Relaxed structures from a DFT study of the aqueous oxidation of the Si-Si bond of SiH2(SiH3)-SiH3 (a cluster model of silicon) by HO2⁻; 3 further explicit waters, multistep oxidation

They can include metastable forms and fragments. Learned potentials proposed many of the starting structures.

The reactants' complex (15 H, 5 O and 3 Si atoms, charge -1, singlet), relaxed in B3LYP-D4 in a continuum of water:
23
pbc="F F F"
Si 1.988 0.64 1.76
Si -0.161 1.438 1.29
Si -1.781 -0.108 1.964
O 0.443 -2.239 0.049
O 0.13 -0.853 -0.293
O 1.824 -0.153 -2.125
O -0.38 0.69 -3.632
O -1.892 -0.917 -1.905
H 2.882 0.741 0.576
H 2.632 1.418 2.858
H 1.949 -0.778 2.203
H -0.374 2.722 2.033
H -0.31 1.782 -0.147
H -2.488 0.339 3.2
H -2.823 -0.312 0.922
H -1.171 -1.426 2.286
H 0.231 -2.274 0.998
H 1.204 -0.436 -1.366
H 2.424 0.497 -1.73
H 0.472 0.491 -3.182
H -1.028 0.181 -3.094
H -2.645 -0.529 -1.436
H -1.127 -0.913 -1.228

The products' complex (15 H, 5 O and 3 Si atoms, charge -1, singlet), relaxed in B3LYP-D4 in a continuum of water:
23
pbc="F F F"
Si -1.789 -2.449 -0.278
Si -0.435 -1.778 1.527
Si -1.126 1.503 -1.561
O -0.25 -0.139 1.582
O 0.111 1.008 -0.646
O 1.771 -0.875 -1.549
O 1.988 1.225 2.606
O 2.14 2.523 0.112
H -1.941 -3.93 -0.276
H -3.145 -1.843 -0.185
H -1.193 -2.048 -1.581
H -1.063 -2.199 2.808
H 0.88 -2.475 1.432
H -2.444 1.062 -1.01
H -1.188 2.992 -1.679
H -1.05 0.971 -2.956
H -0.124 0.346 0.675
H 1.208 -1.588 -1.885
H 1.13 -0.177 -1.236
H 2.133 1.747 1.785
H 1.203 0.682 2.379
H 1.349 2 -0.221
H 1.835 3.441 0.155

An intermediate (15 H, 5 O and 3 Si atoms, charge -1, singlet), relaxed in B3LYP-D4 in a continuum of water:
23
pbc="F F F"
Si -2.168 0.467 2.269
Si -0.363 1.407 1.101
Si 1.526 0.03 1.465
O 2.152 -1.626 -0.783
O 1.209 -0.59 -0.379
O 1.303 1.115 -2.466
O -1.251 0.168 -3.225
O -1.13 -1.717 -1.126
H -2.606 -0.791 1.601
H -1.776 0.118 3.662
H -3.354 1.365 2.348
H -0.097 2.749 1.699
H -0.825 1.643 -0.296
H 1.374 -1.404 1.877
H 2.9 0.448 1.05
H 1.641 0.567 2.921
H 1.891 -2.383 -0.227
H 2.012 0.8 -3.047
H 1.325 0.504 -1.68
H -0.366 0.56 -3.056
H -1.331 -0.508 -2.517
H -0.291 -1.305 -0.782
H -1.774 -1.615 -0.41

An intermediate (15 H, 5 O and 3 Si atoms, charge -1, singlet), relaxed in B3LYP-D4 in a continuum of water:
23
pbc="F F F"
Si -1.465 -1.088 -1.338
Si 0.745 -0.315 -1.612
Si 1.054 1.975 -2.009
O 0.76 -0.095 0.365
O 2.074 0.286 0.865
O -0.882 1.691 1.545
O 0.058 -2.141 1.966
O -1.711 -0.375 3.284
H -2.127 -0.887 -0.019
H -1.538 -2.55 -1.633
H -2.318 -0.413 -2.36
H 0.662 -0.607 -3.146
H 1.962 -1.166 -1.403
H 1.137 2.858 -0.812
H -0.079 2.482 -2.839
H 2.289 2.224 -2.812
H 2.645 -0.429 0.525
H -0.273 1.069 1.061
H -1.563 1.923 0.896
H 0.356 -1.414 1.353
H 0.843 -2.369 2.486
H -1.122 -1.068 2.913
H -1.508 0.408 2.726
